Relaxed crystal structures

VSbO4 (C2/c), relaxed in r2SCAN:
{"group": "C2/c", "cell": {"a": 7.211, "b": 12.019, "c": 5.007, "beta": 132.88}, "sites": [["Sb", "4e", 0, 0.1551, 0.25], ["V", "4e", 0, 0.6372, 0.25], ["O", "8f", 0.1584, 0.2838, 0.6361], ["O", "8f", 0.2225, 0.4397, 0.0991]]}

BiV2SbO8 (C2), relaxed in r2SCAN:
{"group": "C2", "cell": {"a": 7.149, "b": 11.859, "c": 5.059, "beta": 133.67}, "sites": [["Sb", "2a", 0, 0.147, 0], ["Bi", "2b", 0, 0.8802, 0.5], ["V", "2a", 0, 0.6131, 0], ["V", "2b", 0, 0.3498, 0.5], ["O", "4c", 0.1472, 0.2745, 0.3776], ["O", "4c", 0.8466, 0.692, 0.0962], ["O", "4c", 0.2353, 0.4268, 0.8646], ["O", "4c", 0.7611, 0.5327, 0.6315]]}

HgVO3 (P-1), relaxed in HSEsol:
{"group": "P-1", "cell": {"a": 3.563, "b": 5.259, "c": 8.367, "alpha": 82.92, "beta": 82.75, "gamma": 98.06}, "sites": [["Hg", "2i", 0.8577, 0.3196, 0.4279], ["V", "2i", 0.682, -0.1113, 0.1433], ["O", "2i", 0.7825, 1.0262, 0.9105], ["O", "2i", 0.6581, 0.9915, 0.3277], ["O", "2i", 0.6082, 0.5821, 0.1786]]}

Hg3V2O6 (C2/m), relaxed in r2SCAN:
{"group": "C2/m", "cell": {"a": 10.59, "b": 3.615, "c": 10.449, "beta": 112.98}, "sites": [["Hg", "2a", 0, 0, 0], ["Hg", "4i", 0.1526, 0, 0.8554], ["V", "4i", 0.336, 0, 0.6242], ["O", "4i", 0.3161, 0, 0.7776], ["O", "4i", 0.4998, 0, 0.6624], ["O", "4i", 0.2125, 0, 0.4243]]}

Hg3V2O6 (P21/c), relaxed in r2SCAN:
{"group": "P2_1/c", "cell": {"a": 8.062, "b": 5.702, "c": 8.495, "beta": 106.87}, "sites": [["Hg", "2d", 0.5, 0.5, 0], ["Hg", "4e", 0.3762, 0.4854, 0.6811], ["V", "4e", 0.1186, 0.5178, 0.2492], ["O", "4e", 0.2961, 0.5178, 0.4151], ["O", "4e", 0.1868, 0.4442, 0.0944], ["O", "4e", -0.0331, 0.3111, 0.2802]]}

Hg2VO3 (C2/m), relaxed in r2SCAN:
{"group": "C2/m", "cell": {"a": 10.722, "b": 3.621, "c": 12.645, "beta": 121.22}, "sites": [["Hg", "4i", 0.065, 0, 0.9345], ["Hg", "4i", 0.2068, 0, 0.8134], ["V", "4i", 0.3567, 0, 0.6098], ["O", "4i", 0.3636, 0, 0.7469], ["O", "4i", 0.5244, 0, 0.6426], ["O", "4i", 0.1988, 0, 0.4329]]}
